Relaxed structures: Im-3m Ta(110) on R3c BiAlO3(11-20)

11 cells of Ta(110) on 2 of BiAlO3(11-20), with [1-13] along [1-10-1]; the film is strained by −1.0% and −2.0% in the plane and +1.7% along its normal. The learned potential PET-MAD placed the film on the substrate, for up to three pairs of terminations. DFT then relaxed up to 6 Å on each side of the interface, with the rest of the substrate held and the rest of the film rigid, and the same atoms of each slab alone.

The interface (Al28Bi28O84Ta55), relaxed in r2SCAN+rVV10:
195
Lattice="5.3878 0 0 0.1457 15.1867 0 0 0 43.2" pbc="T T F"
O 4.176 2.322 6.769
O 4.249 9.915 6.769
O 4.414 5.783 6.933
O 4.487 13.376 6.933
Bi 5.238 3.905 7.666
Bi 5.311 11.498 7.666
Bi 5.234 0.099 7.844
O 3.051 0.223 7.832
Bi 5.307 7.692 7.844
O 3.124 7.817 7.832
Al 3.121 2.039 8.232
Al 3.193 9.633 8.232
Al 3.126 5.962 8.271
Al 3.198 13.555 8.271
O 3.176 4.07 8.377
O 3.248 11.663 8.377
O 4.565 1.868 9.31
O 1.668 6.189 9.289
O 4.638 9.461 9.31
O 1.741 13.783 9.289
O 1.837 2.037 9.486
O 4.433 6.305 9.496
O 1.91 9.63 9.486
O 4.505 13.898 9.496
O 0.485 4.061 10.498
O 0.558 11.654 10.498
Al 0.309 2.127 10.707
Al 0.368 5.93 10.712
Al 0.382 9.721 10.707
Al 0.441 13.523 10.712
Bi 2.72 0.138 10.8
Bi 2.724 3.9 10.796
Bi 2.792 7.731 10.8
Bi 2.797 11.493 10.796
O 0.496 0.266 11.044
O 0.569 7.859 11.044
O 1.932 5.84 11.919
O 2.004 13.433 11.919
O 4.388 2.368 12.031
O 4.461 9.962 12.031
O 1.702 2.361 12.116
O 1.775 9.954 12.116
O 4.619 5.865 12.226
O 4.691 13.458 12.226
O 3.153 0.262 13.201
O 3.225 7.855 13.201
Bi 0.063 0.044 13.415
Al 3.023 2.116 13.415
Bi 0.099 3.841 13.415
Al 3.06 5.913 13.415
Bi 0.136 7.637 13.415
Al 3.096 9.71 13.415
Bi 0.172 11.434 13.415
Al 3.133 13.506 13.415
O 3.189 4.058 13.628
O 3.262 11.652 13.628
O 4.582 2.068 14.603
O 4.655 9.661 14.603
O 1.712 6.168 14.688
O 1.785 13.762 14.688
O 4.406 6.168 14.817
O 4.479 13.762 14.817
O 1.888 2.068 14.902
O 1.961 9.661 14.902
O 0.495 4.058 15.876
O 0.568 11.652 15.876
Bi 2.757 0.044 16.09
Al 0.33 2.116 16.09
Bi 2.793 3.841 16.09
Al 0.366 5.913 16.09
Bi 2.829 7.637 16.09
Al 0.402 9.71 16.09
Bi 2.866 11.434 16.09
Al 0.439 13.506 16.09
O 0.459 0.262 16.304
O 0.532 7.855 16.304
O 1.925 5.865 17.279
O 1.997 13.458 17.279
O 4.37 2.372 17.363
O 4.442 9.965 17.363
O 1.676 2.372 17.493
O 1.748 9.965 17.493
O 4.619 5.865 17.577
O 4.691 13.458 17.577
O 3.153 0.262 18.552
O 3.225 7.855 18.552
Bi 0.063 0.044 18.766
Al 3.023 2.116 18.766
Bi 0.099 3.841 18.766
Al 3.06 5.913 18.766
Bi 0.136 7.637 18.766
Al 3.096 9.71 18.766
Bi 0.172 11.434 18.766
Al 3.133 13.506 18.766
O 3.189 4.058 18.98
O 3.262 11.652 18.98
O 4.647 9.589 19.944
O 4.56 2.108 19.988
O 1.775 13.761 20
O 4.509 6.121 20.142
O 4.474 13.788 20.125
O 1.842 6.04 20.235
O 1.942 9.626 20.202
O 1.888 2.119 20.328
O 0.487 11.643 21.04
Bi 2.664 0.021 21.34
Bi 2.783 7.918 21.32
O 0.523 4.042 21.381
Bi 2.764 3.983 21.402
Bi 2.878 11.543 21.388
Al 0.267 2.09 21.474
Al 0.327 9.788 21.523
Al 0.332 13.464 21.482
O 0.481 0.263 21.585
Al 0.31 5.99 21.553
O 0.602 7.852 21.643
O 1.871 13.295 22.576
O 1.736 10.134 22.73
O 4.329 10.082 22.673
O 4.479 13.252 22.787
O 4.513 2.311 22.924
O 4.511 5.723 23.025
O 1.812 5.58 23.1
O 1.909 2.579 23.158
O 2.916 8.046 23.635
O 2.724 0.055 23.782
Al 3.09 9.828 23.929
Al 3.155 13.429 23.901
Al 3.237 1.732 23.992
Al 3.165 6.371 23.971
Bi 0.443 4.069 24.093
Bi 0.482 11.752 24.497
Bi 0.541 0.013 24.619
O 2.801 11.682 24.605
Bi 0.55 8.32 24.792
O 3.833 1.377 25.684
O 3.657 13.691 25.712
O 2.653 3.954 25.832
O 3.141 6.536 25.758
O 3.567 9.549 25.759
Ta 2.515 12.292 26.869
Ta 5.404 13.525 27.026
Ta 0.276 1.24 27.148
Ta 3.879 5.178 27.126
Ta 1.359 6.684 27.096
Ta 4.224 7.928 27.122
Ta 1.884 9.449 27.101
Ta 4.824 10.703 27.075
Ta 2.89 15.085 27.059
Ta 0.967 3.93 27.165
Ta 3.303 2.571 27.268
Ta 3.372 10.144 29.432
Ta 0.937 11.536 29.388
Ta 3.879 12.896 29.39
Ta 1.449 14.277 29.428
Ta 4.245 0.471 29.456
Ta 1.807 1.82 29.519
Ta 4.806 3.247 29.537
Ta 2.361 4.599 29.486
Ta 5.307 5.993 29.479
Ta 2.854 7.364 29.455
Ta 0.409 8.747 29.457
Ta 0.346 1.169 31.812
Ta 3.298 2.549 31.812
Ta 0.862 3.93 31.812
Ta 3.814 5.31 31.812
Ta 1.378 6.691 31.812
Ta 4.33 8.072 31.812
Ta 1.895 9.452 31.812
Ta 4.847 10.833 31.812
Ta 2.411 12.213 31.812
Ta 5.363 13.594 31.812
Ta 2.927 14.975 31.812
Ta 4.257 0.479 34.206
Ta 1.821 1.86 34.206
Ta 4.774 3.24 34.206
Ta 2.338 4.621 34.206
Ta 5.29 6.001 34.206
Ta 2.854 7.382 34.206
Ta 0.418 8.763 34.206
Ta 3.37 10.143 34.206
Ta 0.935 11.524 34.206
Ta 3.887 12.904 34.206
Ta 1.451 14.285 34.206
Ta 0.344 1.165 36.453
Ta 3.296 2.546 36.453
Ta 0.86 3.927 36.453
Ta 3.812 5.307 36.453
Ta 1.377 6.688 36.453
Ta 4.329 8.068 36.453
Ta 1.893 9.449 36.453
Ta 4.845 10.83 36.453
Ta 2.409 12.21 36.453
Ta 5.361 13.591 36.453
Ta 2.926 14.971 36.453

The strained slab of Im-3m Ta(110) alone (Ta55), relaxed in r2SCAN+rVV10:
55
Lattice="5.3878 0 0 0.1457 15.1867 0 0 0 22.4" pbc="T T F"
Ta 1.382 0.482 6.555
Ta 4.334 1.862 6.555
Ta 1.899 3.243 6.555
Ta 4.85 4.624 6.555
Ta 2.415 6.005 6.555
Ta 5.367 7.385 6.555
Ta 2.931 8.766 6.555
Ta 0.495 10.146 6.555
Ta 3.447 11.527 6.555
Ta 1.012 12.907 6.555
Ta 3.964 14.288 6.555
Ta 2.858 1.172 8.843
Ta 0.422 2.552 8.843
Ta 3.374 3.933 8.843
Ta 0.938 5.314 8.843
Ta 3.891 6.694 8.843
Ta 1.455 8.075 8.843
Ta 4.407 9.456 8.843
Ta 1.971 10.836 8.843
Ta 4.923 12.217 8.843
Ta 2.487 13.597 8.843
Ta 5.439 14.978 8.843
Ta 1.382 0.482 11.201
Ta 4.334 1.862 11.201
Ta 1.899 3.243 11.201
Ta 4.851 4.623 11.201
Ta 2.415 6.004 11.201
Ta 5.367 7.385 11.201
Ta 2.931 8.765 11.201
Ta 0.495 10.146 11.201
Ta 3.447 11.527 11.201
Ta 1.012 12.907 11.201
Ta 3.964 14.288 11.201
Ta 2.858 1.173 13.595
Ta 0.422 2.553 13.595
Ta 3.374 3.934 13.595
Ta 0.938 5.314 13.595
Ta 3.891 6.695 13.595
Ta 1.455 8.076 13.595
Ta 4.407 9.456 13.595
Ta 1.971 10.837 13.595
Ta 4.923 12.217 13.595
Ta 2.487 13.598 13.595
Ta 5.439 14.979 13.595
Ta 1.381 0.478 15.842
Ta 4.333 1.859 15.842
Ta 1.897 3.24 15.842
Ta 4.849 4.62 15.842
Ta 2.413 6.001 15.842
Ta 5.365 7.381 15.842
Ta 2.929 8.762 15.842
Ta 0.494 10.143 15.842
Ta 3.446 11.523 15.842
Ta 1.01 12.904 15.842
Ta 3.962 14.284 15.842

The interface (Al28Bi28O84Ta55), relaxed in r2SCAN+rVV10:
195
Lattice="5.3878 0 0 0.1457 15.1867 0 0 0 43.2" pbc="T T F"
O 4.513 5.861 6.843
O 4.586 13.454 6.843
O 1.227 2.212 6.998
O 1.3 9.806 6.998
Bi 5.332 0.047 7.745
O 3.182 0.384 7.715
Bi 5.405 7.64 7.745
O 3.255 7.977 7.715
Al 2.711 2.104 8.037
Bi 0.197 3.829 7.963
Al 2.784 9.697 8.037
Bi 0.27 11.422 7.963
O 3.005 3.985 8.058
Al 3.206 5.832 8.084
O 3.078 11.578 8.058
Al 3.279 13.426 8.084
O 4.566 2.132 9.078
O 1.723 6.189 9.123
O 4.638 9.725 9.078
O 1.796 13.782 9.123
O 4.385 6.183 9.441
O 4.458 13.777 9.441
O 1.884 2.035 9.624
O 1.957 9.628 9.624
O 0.515 4.073 10.39
O 0.588 11.667 10.39
Bi 2.764 0.033 10.637
Al 0.294 2.102 10.628
Al 0.363 5.932 10.639
Bi 2.837 7.627 10.637
Al 0.367 9.695 10.628
Al 0.436 13.525 10.639
Bi 2.787 3.825 10.708
Bi 2.86 11.419 10.708
O 0.445 0.254 10.887
O 0.518 7.848 10.887
O 1.926 5.852 11.818
O 1.999 13.445 11.818
O 4.35 2.374 11.907
O 4.423 9.967 11.907
O 1.647 2.416 12.105
O 4.619 5.865 12.143
O 1.72 10.009 12.105
O 4.691 13.458 12.143
O 3.153 0.262 13.118
O 3.225 7.855 13.118
Bi 0.063 0.044 13.332
Al 3.023 2.116 13.332
Bi 0.099 3.841 13.332
Al 3.06 5.913 13.332
Bi 0.136 7.637 13.332
Al 3.096 9.71 13.332
Bi 0.172 11.434 13.332
Al 3.133 13.506 13.332
O 3.189 4.058 13.546
O 3.262 11.652 13.546
O 4.582 2.068 14.521
O 4.655 9.661 14.521
O 1.712 6.168 14.605
O 1.785 13.762 14.605
O 4.406 6.168 14.735
O 4.479 13.762 14.735
O 1.888 2.068 14.819
O 1.961 9.661 14.819
O 0.495 4.058 15.794
O 0.568 11.652 15.794
Bi 2.757 0.044 16.008
Al 0.33 2.116 16.008
Bi 2.793 3.841 16.008
Al 0.366 5.913 16.008
Bi 2.829 7.637 16.008
Al 0.402 9.71 16.008
Bi 2.866 11.434 16.008
Al 0.439 13.506 16.008
O 0.459 0.262 16.222
O 0.532 7.855 16.222
O 1.925 5.865 17.196
O 1.997 13.458 17.196
O 4.37 2.372 17.281
O 4.442 9.965 17.281
O 1.676 2.372 17.41
O 1.748 9.965 17.41
O 4.619 5.865 17.495
O 4.691 13.458 17.495
O 3.153 0.262 18.469
O 3.225 7.855 18.469
Bi 0.063 0.044 18.683
Al 3.023 2.116 18.683
Bi 0.099 3.841 18.683
Al 3.06 5.913 18.683
Bi 0.136 7.637 18.683
Al 3.096 9.71 18.683
Bi 0.172 11.434 18.683
Al 3.133 13.506 18.683
O 3.189 4.058 18.897
O 3.262 11.652 18.897
O 4.679 9.655 19.819
O 4.539 2.062 19.931
O 1.784 5.988 20.027
O 4.452 6.139 20.032
O 1.806 13.774 19.97
O 1.858 2.054 20.129
O 1.969 9.71 20.143
O 4.466 13.791 20.108
O 0.431 4.023 21.148
O 0.489 11.7 21.116
Bi 2.686 0.161 21.238
Bi 2.656 4.039 21.194
Bi 2.771 7.794 21.33
Bi 2.773 11.448 21.283
Al 0.286 5.96 21.415
O 0.586 7.851 21.387
Al 0.319 9.724 21.412
O 0.471 0.277 21.482
Al 0.287 2.137 21.465
Al 0.365 13.555 21.451
O 4.27 9.78 22.472
O 1.783 5.729 22.633
O 1.881 13.465 22.629
O 1.77 2.337 22.721
O 1.716 10.001 22.672
O 4.478 5.851 22.797
O 4.45 1.969 22.972
O 4.548 13.808 23.031
O 2.733 7.86 23.678
Al 3.125 9.684 23.808
Al 3.043 2.539 23.909
Al 3.092 6.043 23.861
Al 3.085 13.197 23.881
Bi 0.222 0.265 24.097
Bi 0.359 4.509 24.39
O 3.173 11.477 24.413
O 3.091 4.246 24.539
Bi 0.53 7.959 24.462
Bi 0.408 11.407 24.663
O 2.763 1.62 25.395
O 2.668 14.076 25.36
O 3.652 9.273 25.608
O 5.392 2.424 25.732
O 3.387 6.472 25.685
Ta 4.261 1.012 26.925
Ta 2.292 5.132 26.864
Ta 5.201 6.411 26.911
Ta 0.197 9.323 26.949
Ta 3.214 10.845 26.889
Ta 1.676 2.273 26.979
Ta 2.697 7.999 26.974
Ta 3.832 13.53 26.984
Ta 1.363 14.654 26.994
Ta 4.63 3.745 27.153
Ta 0.729 12.038 27.295
Ta 2.675 0.306 29.325
Ta 0.756 4.466 29.35
Ta 3.68 5.828 29.302
Ta 1.226 7.216 29.323
Ta 4.193 8.583 29.34
Ta 1.766 9.954 29.32
Ta 0.227 1.682 29.369
Ta 3.162 3.056 29.385
Ta 4.696 11.328 29.422
Ta 2.315 12.745 29.417
Ta 5.271 14.123 29.417
Ta 4.138 0.981 31.711
Ta 1.702 2.361 31.711
Ta 4.654 3.742 31.711
Ta 2.218 5.123 31.711
Ta 5.17 6.503 31.711
Ta 2.734 7.884 31.711
Ta 0.298 9.264 31.711
Ta 3.251 10.645 31.711
Ta 0.815 12.026 31.711
Ta 3.767 13.406 31.711
Ta 1.331 14.787 31.711
Ta 2.661 0.291 34.105
Ta 0.225 1.672 34.105
Ta 3.177 3.053 34.105
Ta 0.741 4.433 34.105
Ta 3.694 5.814 34.105
Ta 1.258 7.194 34.105
Ta 4.21 8.575 34.105
Ta 1.774 9.956 34.105
Ta 4.726 11.336 34.105
Ta 2.29 12.717 34.105
Ta 5.242 14.097 34.105
Ta 4.136 0.978 36.352
Ta 1.7 2.358 36.352
Ta 4.652 3.739 36.352
Ta 2.216 5.119 36.352
Ta 5.168 6.5 36.352
Ta 2.732 7.881 36.352
Ta 0.297 9.261 36.352
Ta 3.249 10.642 36.352
Ta 0.813 12.023 36.352
Ta 3.765 13.403 36.352
Ta 1.329 14.784 36.352

The interface (Al28Bi28O84Ta55), relaxed in r2SCAN+rVV10:
195
Lattice="5.3878 0 0 0.1457 15.1867 0 0 0 43.2" pbc="T T F"
O 2.088 2.393 6.798
O 2.161 9.986 6.798
O 1.519 5.845 6.978
O 1.592 13.439 6.978
Bi 0.89 3.89 7.587
Bi 0.962 11.484 7.587
O 3.318 0.109 7.653
O 3.391 7.702 7.653
Bi 0.171 0.002 8.036
Bi 0.243 7.596 8.036
Al 3.016 1.836 8.183
Al 2.897 6.042 8.233
Al 3.089 9.429 8.183
Al 2.97 13.635 8.233
O 2.832 4.226 8.499
O 2.904 11.819 8.499
O 4.528 1.928 9.177
O 4.601 9.522 9.177
O 4.516 6.167 9.3
O 4.589 13.76 9.3
O 1.698 6.447 9.506
O 1.771 14.04 9.506
O 1.822 1.906 9.551
O 1.895 9.5 9.551
O 0.555 4.067 10.495
O 0.628 11.661 10.495
Al 0.255 2.152 10.667
Al 0.328 9.745 10.667
Bi 2.764 3.925 10.799
Al 0.34 5.932 10.751
Bi 2.837 11.519 10.799
Al 0.413 13.526 10.751
Bi 2.682 0.223 10.936
Bi 2.755 7.816 10.936
O 0.401 0.295 11.102
O 0.474 7.888 11.102
O 4.4 2.397 12.043
O 1.914 5.855 11.99
O 4.472 9.991 12.043
O 1.987 13.449 11.99
O 1.726 2.326 12.143
O 1.799 9.92 12.143
O 4.619 5.865 12.269
O 4.691 13.458 12.269
O 3.153 0.262 13.244
O 3.225 7.855 13.244
Bi 0.063 0.044 13.458
Al 3.023 2.116 13.458
Bi 0.099 3.841 13.458
Al 3.06 5.913 13.458
Bi 0.136 7.637 13.458
Al 3.096 9.71 13.458
Bi 0.172 11.434 13.458
Al 3.133 13.506 13.458
O 3.189 4.058 13.672
O 3.262 11.652 13.672
O 4.582 2.068 14.647
O 4.655 9.661 14.647
O 1.712 6.168 14.731
O 1.785 13.762 14.731
O 1.888 2.068 14.945
O 4.406 6.168 14.861
O 1.961 9.661 14.945
O 4.479 13.762 14.861
O 0.495 4.058 15.92
O 0.568 11.652 15.92
Bi 2.757 0.044 16.134
Al 0.33 2.116 16.134
Bi 2.793 3.841 16.134
Al 0.366 5.913 16.134
Bi 2.829 7.637 16.134
Al 0.402 9.71 16.134
Bi 2.866 11.434 16.134
Al 0.439 13.506 16.134
O 0.459 0.262 16.348
O 0.532 7.855 16.348
O 1.925 5.865 17.322
O 1.997 13.458 17.322
O 4.37 2.372 17.407
O 4.442 9.965 17.407
O 1.676 2.372 17.536
O 1.748 9.965 17.536
O 4.619 5.865 17.621
O 4.691 13.458 17.621
O 3.153 0.262 18.595
O 3.225 7.855 18.595
Bi 0.063 0.044 18.809
Al 3.023 2.116 18.809
Bi 0.099 3.841 18.809
Al 3.06 5.913 18.809
Bi 0.136 7.637 18.809
Al 3.096 9.71 18.809
Bi 0.172 11.434 18.809
Al 3.133 13.506 18.809
O 3.189 4.058 19.023
O 3.262 11.652 19.023
O 4.676 9.559 19.948
O 4.569 2.091 20.024
O 1.837 13.696 20.129
O 4.518 13.782 20.118
O 4.477 6.176 20.187
O 1.876 2.139 20.348
O 1.845 6.048 20.275
O 1.975 9.597 20.283
O 0.478 11.617 21.094
Bi 2.684 0.092 21.364
Bi 2.702 4.005 21.412
O 0.427 4.101 21.36
Bi 2.829 7.859 21.398
Bi 2.826 11.613 21.429
Al 0.364 9.741 21.502
Al 0.296 13.496 21.535
O 0.475 0.257 21.623
Al 0.228 2.098 21.591
Al 0.27 6.005 21.598
O 0.634 7.839 21.685
O 4.343 9.878 22.635
O 4.301 13.282 22.695
O 1.732 10.149 22.838
O 1.679 13.156 22.774
O 4.245 2.361 22.886
O 1.573 2.521 23.035
O 4.444 5.871 23.048
O 1.765 5.554 23.183
O 2.695 0.078 23.698
O 2.743 7.986 23.838
Al 2.918 1.767 23.914
Al 3.153 9.804 23.917
Al 3.016 13.502 23.928
Bi 0.272 4.096 24.084
Al 3.14 6.208 24.224
Bi 0.344 11.668 24.331
O 3.197 11.664 24.517
Bi 0.625 8.186 24.639
Bi 5.505 15.111 24.863
O 3.163 4.713 25.546
O 2.755 1.952 25.685
O 3.857 9.723 25.709
O 3.583 7.093 25.935
O 2.643 13.594 25.873
Ta 3.277 11.553 26.604
Ta 1.858 3.282 27.022
Ta 0.321 10.088 26.993
Ta 1.561 0.545 27.068
Ta 4.437 1.835 27.055
Ta 4.754 4.553 27.07
Ta 2.286 5.957 27.145
Ta 2.749 8.719 27.111
Ta 0.92 12.903 27.053
Ta 5.238 7.225 27.227
Ta 4.028 14.28 27.218
Ta 1.882 10.809 29.335
Ta 2.864 1.14 29.409
Ta 0.401 2.531 29.447
Ta 3.328 3.892 29.43
Ta 4.312 9.442 29.412
Ta 4.855 12.173 29.388
Ta 2.464 13.552 29.446
Ta 0.862 5.268 29.469
Ta 3.783 6.656 29.497
Ta 1.348 8.067 29.474
Ta 5.479 14.951 29.479
Ta 1.332 0.438 31.789
Ta 4.284 1.819 31.789
Ta 1.848 3.2 31.789
Ta 4.8 4.58 31.789
Ta 2.365 5.961 31.789
Ta 5.316 7.341 31.789
Ta 2.881 8.722 31.789
Ta 0.445 10.103 31.789
Ta 3.397 11.483 31.789
Ta 0.961 12.864 31.789
Ta 3.913 14.244 31.789
Ta 2.808 1.129 34.183
Ta 0.372 2.51 34.183
Ta 3.324 3.89 34.183
Ta 0.888 5.271 34.183
Ta 3.84 6.652 34.183
Ta 1.404 8.032 34.183
Ta 4.356 9.413 34.183
Ta 1.921 10.794 34.183
Ta 4.873 12.174 34.183
Ta 2.437 13.555 34.183
Ta 5.389 14.935 34.183
Ta 1.33 0.435 36.43
Ta 4.282 1.816 36.43
Ta 1.846 3.196 36.43
Ta 4.798 4.577 36.43
Ta 2.363 5.957 36.43
Ta 5.315 7.338 36.43
Ta 2.879 8.719 36.43
Ta 0.443 10.099 36.43
Ta 3.395 11.48 36.43
Ta 0.96 12.861 36.43
Ta 3.912 14.241 36.43
